Relaxed surfaces of Sn2GeO6 (P21/c)

Miller indices refer to the conventional cell with roughly a = 12.9 Å, b = 4.6 Å, c = 16.8 Å, beta = 127.4°. A slab's termination, or an adsorbate's site, needn't be the most stable one. Unless it was free, the lattice is the bulk crystal's, which may come from another functional.

A (10-2) slab (16 Ge, 96 O and 32 Sn atoms), relaxed in r2SCAN with the first 66 atoms held:
144
Lattice="4.5952 0 0 0 20.5249 0 0 0 30.1057" pbc="T T F"
O 1.033 8.798 11.377
O 1.265 19.06 11.377
O 3.674 0.127 11.56
O 3.463 5.312 11.647
O 3.219 10.389 11.56
O 3.43 15.574 11.647
Sn 0.012 1.966 11.666
O 1.104 3.733 11.718
Sn 2.286 12.228 11.666
O 1.193 13.995 11.718
O 1.132 6.33 12.942
O 3.491 7.909 12.87
Sn 4.583 9.676 12.923
O 1.166 16.593 12.942
O 3.402 18.172 12.87
Sn 2.31 19.939 12.923
O 1.376 1.253 13.028
O 0.922 11.515 13.028
O 3.562 2.844 13.212
O 3.331 13.107 13.212
Sn 0.014 4.62 13.282
Sn 2.283 14.883 13.282
Ge 2.308 7.194 14.128
Ge 4.585 17.457 14.128
O 1.342 8.828 14.224
O 0.956 19.091 14.224
O 3.229 0.448 14.441
O 3.664 10.71 14.441
Ge 2.29 2.099 14.461
O 3.334 5.632 14.496
Ge 0.008 12.362 14.461
O 3.559 15.895 14.496
O 1.299 3.722 14.563
O 0.998 13.984 14.563
O 3.306 8.088 15.543
O 3.587 18.35 15.543
O 1.255 6.454 15.606
O 1.042 16.717 15.606
O 1.03 1.361 15.711
Sn 2.304 9.857 15.728
O 1.267 11.624 15.711
Sn 4.589 20.119 15.728
O 3.247 2.949 15.878
O 3.646 13.211 15.878
Sn 2.293 4.751 16.081
Sn 0.005 15.013 16.081
Sn 4.59 7.351 16.91
Sn 2.303 17.614 16.91
O 0.949 9.153 17.113
O 1.348 19.416 17.113
O 3.565 0.478 17.28
Sn 0.006 2.245 17.263
O 3.328 10.741 17.28
Sn 2.291 12.508 17.263
O 1.008 4.014 17.448
O 3.553 5.648 17.385
O 1.29 14.277 17.448
O 3.34 15.91 17.385
O 3.597 8.38 18.428
O 3.296 18.643 18.428
O 1.366 1.392 18.55
O 1.037 6.47 18.496
Ge 4.588 10.003 18.53
O 0.932 11.654 18.55
O 1.261 16.732 18.496
Ge 2.305 20.265 18.53
O 3.327 7.769 6.999
O 3.566 18.031 6.999
O 1.723 0.724 7.153
O 1.082 5.835 7.15
O 0.574 10.987 7.153
O 1.216 16.098 7.15
O 3.604 2.83 7.341
O 3.289 13.092 7.341
Sn 4.333 9.293 7.589
Sn 2.56 19.555 7.589
Sn 0.035 4.364 7.865
Sn 2.262 14.627 7.865
Sn 2.215 6.881 8.449
Sn 0.082 17.143 8.449
Sn 2.443 1.833 8.712
Sn 4.45 12.095 8.712
O 1.205 8.627 8.761
O 1.093 18.89 8.761
O 3.615 0.113 8.888
O 3.278 10.376 8.888
O 3.338 5.296 9.045
O 3.554 15.558 9.045
O 1.337 3.515 9.082
O 0.961 13.778 9.082
O 3.261 7.969 9.972
O 3.632 18.232 9.972
O 1.231 5.998 10.097
O 1.067 16.26 10.097
O 1.077 0.947 10.165
Ge 2.197 9.581 10.167
O 1.221 11.21 10.165
Ge 0.1 19.844 10.167
O 3.32 2.843 10.329
O 3.573 13.106 10.329
Ge 2.292 4.44 10.484
Ge 0.006 14.702 10.484
Sn 4.538 7.029 11.277
Sn 2.355 17.291 11.277
O 3.674 3.31 18.74
O 3.219 13.572 18.74
Ge 0.055 4.919 18.898
Ge 2.242 15.181 18.898
Sn 2.309 7.488 19.676
Sn 4.584 17.75 19.676
O 1.194 9.228 19.838
O 1.103 19.491 19.838
O 3.329 0.584 19.981
Sn 2.395 2.418 19.982
O 3.564 10.847 19.981
Sn 4.497 12.681 19.982
O 3.461 5.787 20.074
O 3.432 16.05 20.074
O 1.249 4.171 20.155
O 1.048 14.433 20.155
O 3.315 8.427 21.231
O 3.578 18.689 21.231
O 1.15 1.641 21.318
O 1.199 6.678 21.286
O 1.148 11.904 21.318
O 1.098 16.94 21.286
Sn 2.122 10.085 21.543
Sn 0.176 20.347 21.543
O 3.433 3.352 21.565
O 3.46 13.615 21.565
Sn 2.361 5.082 21.818
Sn 4.532 15.345 21.818
Ge 4.549 7.588 22.223
Ge 2.344 17.85 22.223
Ge 0.199 2.616 22.486
Ge 2.099 12.879 22.486
O 0.871 8.965 22.778
O 1.426 19.227 22.778
O 3.607 6.276 22.937
O 3.286 16.539 22.937
O 4.102 1.092 23.046
O 2.791 11.355 23.046
O 1.148 3.955 23.063
O 1.149 14.217 23.063

A (20-3) slab (16 Ge, 96 O and 32 Sn atoms), relaxed in r2SCAN:
144
Lattice="4.5952 0 0 0 32.3574 0 0 0 24.9682" pbc="T T F"
O 0.483 6.75 6.977
O 0.63 17.324 7.022
O 0.553 28.296 7.139
O 1.068 20.347 7.438
O 1.215 9.601 7.631
O 0.859 30.895 7.634
O 3.519 3.475 7.671
O 3.67 14.512 7.663
O 3.321 25.037 7.755
Sn 4.399 26.614 7.849
Sn 4.408 5.142 7.873
Ge 4.574 15.949 7.923
O 1.532 1.549 7.955
O 1.573 12.266 8.04
O 1.384 23.323 8.17
Sn 0.177 18.842 8.346
Sn 0.129 8.133 8.391
Ge 0.082 29.522 8.461
Sn 2.148 21.552 8.581
Sn 2.081 32.156 8.57
Ge 2.117 10.714 8.7
O 3.364 6.468 8.925
O 3.619 17.16 8.864
O 3.46 28.026 8.895
O 1.356 15.441 8.961
O 1.33 4.696 9.091
Sn 2.476 13.674 9.144
O 1.27 26.085 9.089
Sn 2.383 2.825 9.249
Ge 2.308 24.456 9.246
O 3.321 30.638 9.215
O 3.326 9.321 9.258
O 3.363 20.018 9.255
O 3.413 11.908 9.643
O 3.367 22.872 9.643
O 3.45 1.079 9.749
O 1.126 29.126 9.902
O 1.221 7.502 9.972
O 1.328 18.419 9.952
Ge 2.237 5.888 10.291
O 1.262 10.364 10.286
Sn 2.344 16.655 10.326
O 1.281 21.041 10.359
Sn 2.225 27.42 10.353
O 1.123 31.941 10.365
O 3.241 4.267 10.54
O 3.236 25.634 10.503
O 3.421 14.931 10.565
O 0.971 2.372 10.798
O 1.025 13.38 10.83
O 1.045 24.045 10.802
Sn 2.329 8.833 11.134
Ge 2.306 19.633 11.077
Sn 2.279 30.409 11.11
Ge 4.556 0.791 11.203
Sn 0.007 11.627 11.23
Sn 4.559 22.347 11.196
O 3.289 18.076 11.448
O 3.211 7.047 11.47
O 3.304 28.695 11.564
O 1.016 5.5 11.652
O 0.974 16.189 11.709
O 0.913 27.093 11.839
Sn 0.007 3.756 11.993
Ge 0.061 14.543 11.975
O 3.488 20.765 11.956
Sn 4.563 25.277 12.035
O 3.543 31.706 11.981
O 3.582 10.059 12.115
O 3.579 2.012 12.312
O 3.624 13.003 12.387
O 1.137 19.277 12.495
O 3.458 23.586 12.473
O 0.972 29.86 12.581
O 1.017 8.494 12.656
O 1.013 0.446 12.853
Sn 0.032 17.586 12.933
Sn 4.588 6.749 12.976
O 1.052 11.157 12.987
O 1.108 22.098 13.012
Ge 4.534 28.32 12.993
O 3.683 15.769 13.129
O 3.579 5.005 13.316
O 3.621 26.674 13.259
O 1.291 14.168 13.404
O 1.384 3.458 13.498
O 1.306 24.787 13.52
Sn 4.588 31.235 13.738
Sn 2.267 1.672 13.834
Ge 0.039 9.714 13.765
Sn 0.036 20.515 13.772
Sn 2.316 12.454 13.858
Ge 2.29 23.229 13.891
O 3.57 29.483 14.138
O 3.624 8.133 14.17
O 3.55 18.818 14.166
O 1.354 6.238 14.428
O 1.174 27.931 14.403
O 1.359 17.229 14.465
O 3.472 10.921 14.603
Sn 2.37 15.442 14.615
O 3.315 21.821 14.609
Sn 2.252 26.208 14.642
O 3.333 0.141 14.683
Ge 2.358 4.617 14.678
O 3.374 3.003 14.996
O 3.267 24.444 15.016
O 3.469 13.736 15.066
O 1.146 9.426 15.219
O 1.229 19.99 15.325
O 1.182 30.954 15.325
O 1.269 1.184 15.711
Sn 2.212 7.681 15.719
Ge 2.287 18.406 15.722
O 1.232 22.844 15.713
O 1.275 12.224 15.754
Sn 2.119 29.189 15.824
O 3.265 5.809 15.877
O 3.325 16.778 15.879
O 1.231 4.037 16.043
O 3.239 27.422 16.007
O 1.135 14.836 16.074
O 0.977 25.703 16.104
Ge 2.478 32.148 16.269
Sn 2.515 10.707 16.398
Sn 2.448 21.311 16.387
Ge 4.513 13.34 16.507
Sn 4.466 2.372 16.577
Sn 4.419 24.02 16.622
O 3.211 19.54 16.798
O 3.022 30.597 16.928
O 3.063 8.956 17.013
Ge 0.022 26.914 17.045
Sn 0.188 5.364 17.095
Sn 0.196 16.248 17.12
O 1.274 17.826 17.213
O 3.38 0.904 17.337
O 1.076 7.03 17.297
O 3.736 11.967 17.334
O 0.925 28.35 17.305
O 3.527 22.516 17.53
O 4.042 14.566 17.829
O 3.965 25.538 17.946
O 4.112 3.755 17.992

A (10-1) slab (8 Ge, 48 O and 16 Sn atoms), relaxed in r2SCAN with the first 28 atoms held:
72
Lattice="4.5952 0 0 0 13.6227 0 0 0 27.2647" pbc="T T F"
O 3.219 1.877 11.234
O 0.998 6.558 11.379
O 3.296 12.609 11.549
O 0.922 3.668 11.694
Sn 0.005 8.305 11.94
O 1.033 0.511 12.071
Ge 0.008 5.219 12.3
O 3.34 9.815 12.413
Sn 4.583 2.156 12.746
O 1.261 11.147 12.78
O 3.646 6.761 12.892
Sn 4.581 12.692 13.111
O 3.664 3.907 13.304
O 1.29 8.568 13.47
O 1.267 5.409 13.739
O 3.491 0.733 13.794
Ge 2.287 10.145 14.033
O 1.342 2.291 14.294
Sn 2.291 7.062 14.415
O 3.463 11.556 14.434
Sn 2.304 4.028 14.843
O 1.132 13.157 14.825
O 3.254 8.799 14.965
Ge 2.308 0.946 15.226
O 3.328 5.682 15.519
O 1.104 10.358 15.464
O 3.306 2.522 15.788
O 0.932 7.184 15.955
O 0.572 3.139 6.956
O 0.582 13.432 7.188
O 0.735 10.304 7.827
O 3.495 5.804 7.948
Ge 4.491 4.414 8.007
Sn 0.055 1.49 8.073
O 1.219 7.677 8.443
Sn 0.001 12.055 8.512
O 3.519 3.068 8.753
Ge 0.254 9.044 8.985
O 3.434 0.113 9.105
O 1.238 4.749 9.142
O 3.47 10.627 9.401
O 1.316 1.644 9.641
Sn 2.343 6.498 9.576
O 3.603 8.068 10.043
O 1.298 12.418 10.045
Sn 2.282 3.397 10.283
Ge 2.288 0.328 10.608
O 1.047 9.43 10.589
O 3.346 5.064 10.808
Sn 2.335 10.903 11.005
Sn 0.052 12.022 16.136
O 0.948 4.326 16.422
O 3.313 13.497 16.424
Sn 0.016 8.93 16.49
O 1.251 1.224 16.905
Ge 4.55 5.878 16.911
O 3.533 10.575 17.125
Sn 4.576 2.738 17.48
O 3.566 7.458 17.49
O 1.199 12.086 17.79
O 3.593 4.58 17.909
O 1.248 9.281 18.077
Sn 2.416 0.135 18.244
O 1.048 6.261 18.385
Ge 2.43 10.769 18.575
O 3.572 1.606 18.776
Sn 2.335 7.817 19.048
O 1.099 3.178 19.187
Sn 2.115 4.782 19.222
O 3.061 12.248 19.375
O 3.028 9.535 19.76
O 2.8 6.298 20.289
